Relaxed structures from a DFT study of these cases:
- interstitial F in ZrN (Fm-3m)
- a neutral N vacancy in ZrN (Fm-3m)
- F trapped at a vacancy of N in ZrN (Fm-3m)
- a neutral Zr vacancy in ZrN (Fm-3m)
- F trapped at a vacancy of Zr in ZrN (Fm-3m)
- F migration by the interstitial mechanism in ZrN (Fm-3m)

They can include metastable forms, forms that only their symmetry keeps from distorting, and reference structures, such as a clean host or a free molecule. Many lattices were held, and may come from another functional. Learned potentials proposed many of the starting structures, and made any amorphous part.

A supercell (1 F, 64 N and 64 Zr atoms), relaxed in r2SCAN:
129
Lattice="0 9.1772 9.1772 9.1772 0 9.1772 9.1772 9.1772 0" pbc="T T T"
N 2.149 2.149 2.15
N 4.734 4.734 2.151
N 6.89 6.89 2.288
N 9.171 9.17 2.29
F 3.444 3.443 3.443
N 6.876 4.588 4.588
Zr 9.176 4.588 4.588
N 4.588 6.876 4.588
Zr 6.893 6.893 4.592
N 9.181 6.879 4.588
Zr 11.47 6.882 4.591
Zr 4.588 9.176 4.588
N 6.879 9.181 4.588
Zr 9.167 9.167 4.592
N 11.47 9.181 4.593
Zr 6.882 11.47 4.591
N 9.181 11.469 4.593
N 4.734 2.151 4.734
N 2.151 4.733 4.734
Zr 4.659 4.658 4.658
Zr 11.405 11.405 4.652
N 6.89 2.288 6.89
N 4.588 4.588 6.876
Zr 6.893 4.592 6.893
N 9.181 4.587 6.879
Zr 11.47 4.591 6.882
N 2.288 6.89 6.89
Zr 4.592 6.893 6.893
N 6.891 6.891 6.891
Zr 9.177 6.884 6.885
N 11.469 6.877 6.878
N 4.587 9.181 6.879
Zr 6.884 9.177 6.885
N 9.171 9.171 6.887
Zr 11.47 9.166 6.892
N 13.771 9.172 6.89
Zr 4.591 11.47 6.882
N 6.877 11.468 6.878
Zr 9.167 11.469 6.892
N 11.469 11.469 6.876
Zr 13.774 11.461 6.909
N 9.172 13.771 6.89
Zr 11.461 13.774 6.909
N 9.171 2.29 9.171
Zr 4.588 4.588 9.176
N 6.879 4.587 9.181
Zr 9.167 4.592 9.167
N 11.47 4.592 9.181
N 4.587 6.879 9.181
Zr 6.884 6.884 9.178
N 9.171 6.887 9.171
Zr 11.47 6.892 9.167
N 13.771 6.89 9.172
N 2.29 9.17 9.171
Zr 4.592 9.167 9.167
N 6.887 9.17 9.171
Zr 9.175 9.175 9.176
N 11.472 9.18 9.18
Zr 13.768 9.184 9.184
N 16.056 9.18 9.18
N 4.593 11.469 9.181
Zr 6.892 11.469 9.167
N 9.18 11.472 9.18
Zr 11.472 11.471 9.175
N 13.766 11.474 9.19
Zr 16.054 11.47 9.182
N 6.89 13.771 9.172
Zr 9.185 13.768 9.185
N 11.474 13.766 9.19
N 9.18 16.056 9.18
Zr 11.471 16.054 9.182
Zr 11.405 4.652 11.405
Zr 4.653 11.405 11.406
Zr 6.882 4.591 11.47
N 9.181 4.592 11.47
Zr 4.591 6.882 11.47
N 6.877 6.877 11.469
Zr 9.167 6.892 11.47
N 11.469 6.876 11.469
Zr 13.774 6.909 11.461
N 4.592 9.181 11.47
Zr 6.893 9.166 11.47
N 9.18 9.18 11.472
Zr 11.472 9.175 11.472
N 13.766 9.19 11.474
Zr 16.054 9.182 11.471
N 6.876 11.469 11.469
Zr 9.175 11.471 11.472
N 11.475 11.475 11.475
Zr 13.77 11.466 11.466
N 16.049 11.473 11.474
Zr 18.331 11.465 11.466
Zr 6.909 13.774 11.461
N 9.19 13.766 11.474
Zr 11.466 13.77 11.466
N 13.764 13.764 11.472
N 11.473 16.049 11.474
Zr 9.182 16.054 11.471
Zr 11.465 18.331 11.466
N 9.172 6.89 13.771
Zr 11.461 6.908 13.774
N 6.89 9.172 13.771
Zr 9.184 9.184 13.769
N 11.474 9.19 13.766
Zr 6.909 11.461 13.774
N 9.19 11.474 13.766
Zr 11.466 11.466 13.77
N 13.764 11.472 13.765
N 11.472 13.764 13.764
Zr 13.771 13.771 13.772
N 16.051 13.762 13.762
Zr 18.327 13.774 13.774
N 13.762 16.051 13.762
Zr 16.055 16.055 13.765
Zr 13.774 18.327 13.774
N 11.473 11.473 16.05
N 9.18 9.18 16.056
Zr 11.471 9.182 16.054
Zr 9.182 11.47 16.054
N 13.762 13.762 16.052
Zr 16.055 13.765 16.055
Zr 13.765 16.055 16.055
N 16.059 16.058 16.059
Zr 18.346 16.066 16.066
Zr 16.066 18.346 16.066
Zr 11.465 11.465 18.332
Zr 13.774 13.774 18.328
Zr 16.066 16.066 18.347
Zr 18.346 18.345 18.346

A supercell (1 F, 63 N and 64 Zr atoms), relaxed in r2SCAN:
128
Lattice="0 9.1772 9.1772 9.1772 0 9.1772 9.1772 9.1772 0" pbc="T T T"
Zr 0.005 0.005 0.006
Zr 4.584 4.584 0.005
F 2.292 2.292 2.292
N 4.573 4.574 2.293
Zr 6.873 4.601 2.291
Zr 4.601 6.873 2.291
N 6.883 6.883 2.294
Zr 9.164 6.891 2.297
Zr 6.891 9.164 2.297
N 9.191 9.191 2.296
Zr 4.584 0.005 4.584
N 4.573 2.293 4.574
Zr 6.873 2.291 4.601
Zr 0.005 4.584 4.584
N 2.293 4.574 4.574
Zr 4.582 4.582 4.583
N 6.889 4.59 4.59
Zr 2.291 6.873 4.601
N 4.59 6.889 4.59
Zr 6.883 6.883 4.595
N 9.174 6.879 4.591
Zr 11.47 6.883 4.6
N 6.879 9.174 4.591
Zr 9.181 9.181 4.583
N 11.471 9.189 4.576
Zr 6.883 11.47 4.6
N 9.189 11.471 4.576
Zr 11.475 11.475 4.756
Zr 4.601 2.291 6.873
N 6.882 2.294 6.883
Zr 9.164 2.297 6.892
Zr 2.291 4.601 6.873
N 4.59 4.59 6.89
Zr 6.883 4.594 6.884
N 9.174 4.591 6.879
Zr 11.47 4.599 6.884
N 2.294 6.883 6.883
Zr 4.594 6.883 6.884
N 6.882 6.882 6.883
Zr 9.171 6.881 6.882
N 11.471 6.882 6.883
Zr 2.297 9.164 6.892
N 4.591 9.174 6.879
Zr 6.881 9.171 6.881
N 9.175 9.175 6.883
Zr 11.471 9.166 6.882
N 13.768 9.174 6.886
Zr 4.599 11.471 6.884
N 6.883 11.471 6.883
Zr 9.165 11.472 6.882
N 11.471 11.471 6.918
N 9.174 13.768 6.886
Zr 6.892 2.297 9.165
N 9.192 2.295 9.192
N 6.879 4.591 9.174
Zr 9.181 4.583 9.181
N 11.471 4.575 9.19
Zr 2.297 6.892 9.165
N 4.591 6.879 9.174
Zr 6.881 6.881 9.172
N 9.175 6.883 9.175
Zr 11.471 6.882 9.166
N 13.768 6.886 9.174
N 2.295 9.192 9.192
Zr 4.583 9.181 9.181
N 6.883 9.175 9.175
Zr 9.182 9.182 9.183
N 11.475 9.177 9.177
Zr 13.76 9.18 9.181
N 16.053 9.175 9.175
N 4.575 11.471 9.19
Zr 6.882 11.471 9.166
N 9.176 11.475 9.177
Zr 11.467 11.467 9.156
N 13.765 11.471 9.177
N 6.886 13.768 9.174
Zr 9.181 13.76 9.181
N 11.471 13.765 9.177
Zr 13.762 13.762 9.182
N 9.175 16.053 9.175
Zr 6.883 4.599 11.471
N 9.189 4.575 11.472
Zr 11.475 4.756 11.476
Zr 4.599 6.883 11.471
N 6.882 6.882 11.472
Zr 9.165 6.881 11.472
N 11.471 6.918 11.471
N 4.575 9.19 11.471
Zr 6.882 9.165 11.472
N 9.176 9.177 11.476
Zr 11.467 9.156 11.467
N 13.765 9.177 11.471
Zr 4.756 11.475 11.476
N 6.918 11.471 11.471
Zr 9.156 11.467 11.467
N 11.471 11.471 11.471
Zr 13.787 11.475 11.475
N 16.024 11.472 11.472
Zr 18.186 11.467 11.468
N 9.177 13.766 11.471
Zr 11.475 13.786 11.475
N 13.766 13.766 11.467
N 11.471 16.024 11.472
Zr 11.467 18.186 11.468
N 9.174 6.886 13.769
N 6.886 9.174 13.769
Zr 9.18 9.18 13.761
N 11.471 9.177 13.766
Zr 13.761 9.182 13.762
N 9.177 11.471 13.766
Zr 11.475 11.475 13.787
N 13.765 11.467 13.766
Zr 9.182 13.761 13.762
N 11.467 13.766 13.766
Zr 13.76 13.76 13.76
N 16.059 13.767 13.768
N 13.767 16.059 13.768
Zr 16.061 16.061 13.771
N 11.471 11.471 16.025
N 9.175 9.175 16.053
N 13.767 13.767 16.06
Zr 16.061 13.771 16.062
Zr 13.771 16.061 16.062
N 16.06 16.06 16.06
Zr 18.348 16.059 16.059
Zr 16.059 18.348 16.059
Zr 11.467 11.466 18.186
Zr 16.059 16.059 18.348

A supercell (1 F, 64 N and 63 Zr atoms), relaxed in r2SCAN:
128
Lattice="0 9.1772 9.1772 9.1772 0 9.1772 9.1772 9.1772 0" pbc="T T T"
Zr 0.012 2.222 2.223
Zr 6.952 9.166 2.227
N 2.283 2.284 2.285
N 4.587 4.59 2.291
N 6.891 6.892 2.286
N 9.303 9.058 2.603
N 6.886 9.172 4.547
N 9.18 11.469 4.544
N 4.587 2.29 4.591
Zr 0.006 4.589 4.59
N 2.292 4.591 4.592
Zr 4.582 4.593 4.594
N 6.886 4.589 4.59
N 4.587 6.887 4.59
Zr 6.888 6.89 4.586
N 9.181 6.871 4.598
Zr 11.473 6.879 4.6
Zr 4.585 9.172 4.592
N 11.487 9.172 4.601
Zr 6.894 11.459 4.588
Zr 11.462 11.467 4.588
Zr 9.18 9.175 4.687
N 6.892 2.285 6.893
N 4.587 4.588 6.888
Zr 6.888 4.585 6.891
N 9.181 4.597 6.872
Zr 11.473 4.599 6.88
N 2.285 6.889 6.89
Zr 4.577 6.888 6.889
N 6.873 6.884 6.885
Zr 9.175 6.89 6.892
N 11.468 6.887 6.888
Zr 13.755 6.88 6.881
Zr 2.24 9.18 6.938
N 4.572 9.177 6.889
Zr 6.874 9.181 6.885
N 9.17 9.182 6.934
Zr 11.46 9.183 6.895
N 13.754 9.172 6.869
Zr 4.593 11.468 6.884
N 6.884 11.472 6.881
Zr 9.176 11.479 6.888
N 11.471 11.479 6.881
Zr 13.765 11.467 6.891
Zr 6.886 13.761 6.886
N 9.177 13.787 6.886
Zr 11.466 13.771 6.889
Zr 9.175 16.115 6.939
N 15.748 9.047 9.048
N 9.303 2.602 9.059
Zr 6.951 2.226 9.167
N 6.887 4.546 9.173
Zr 4.585 4.591 9.172
N 11.487 4.6 9.173
Zr 9.18 4.686 9.176
N 4.572 6.888 9.178
Zr 6.874 6.885 9.182
N 9.17 6.933 9.183
Zr 11.46 6.894 9.184
N 13.754 6.868 9.173
N 2.371 9.188 9.189
Zr 4.641 9.177 9.178
N 6.9 9.182 9.183
Zr 9.17 9.182 9.183
N 11.423 9.182 9.183
Zr 13.669 9.176 9.176
Zr 2.268 11.432 9.166
N 4.576 11.469 9.176
Zr 6.873 11.48 9.172
N 9.171 11.454 9.185
Zr 11.469 11.479 9.176
N 13.808 11.468 9.174
Zr 9.176 13.712 9.175
Zr 4.596 13.758 9.175
N 6.884 13.779 9.178
N 11.464 13.783 9.179
N 9.166 15.982 9.186
Zr 6.92 16.086 9.167
Zr 11.418 16.114 9.181
F 17.557 9.967 9.967
Zr 2.268 9.165 11.433
Zr 9.188 16.088 11.436
N 9.18 4.543 11.47
Zr 6.894 4.587 11.46
Zr 11.462 4.587 11.468
Zr 4.593 6.883 11.469
N 6.884 6.88 11.473
Zr 9.176 6.887 11.48
N 11.471 6.88 11.48
Zr 13.765 6.889 11.468
N 4.576 9.175 11.47
Zr 6.873 9.171 11.481
N 9.171 9.184 11.455
Zr 11.468 9.175 11.48
N 13.808 9.173 11.469
Zr 4.585 11.468 11.469
N 6.886 11.468 11.469
Zr 9.18 11.479 11.48
N 11.471 11.472 11.473
Zr 13.767 11.459 11.46
N 16.056 11.476 11.476
Zr 6.887 13.767 11.467
N 9.179 13.776 11.468
Zr 11.47 13.765 11.468
N 13.77 13.759 11.464
N 11.474 16.058 11.477
Zr 9.176 9.174 13.713
Zr 6.886 6.885 13.762
N 9.177 6.885 13.788
Zr 11.466 6.888 13.772
Zr 4.596 9.174 13.759
N 6.884 9.176 13.78
N 11.464 9.178 13.784
Zr 6.887 11.466 13.768
N 9.179 11.467 13.777
Zr 11.47 11.467 13.766
N 13.77 11.463 13.76
Zr 9.18 13.762 13.763
N 11.467 13.762 13.763
Zr 13.766 13.766 13.767
N 16.066 13.76 13.761
N 13.767 16.063 13.763
N 9.166 9.185 15.983
Zr 6.92 9.166 16.087
Zr 9.188 11.435 16.089
N 11.474 11.476 16.059
N 13.767 13.762 16.064
N 16.057 16.058 16.059
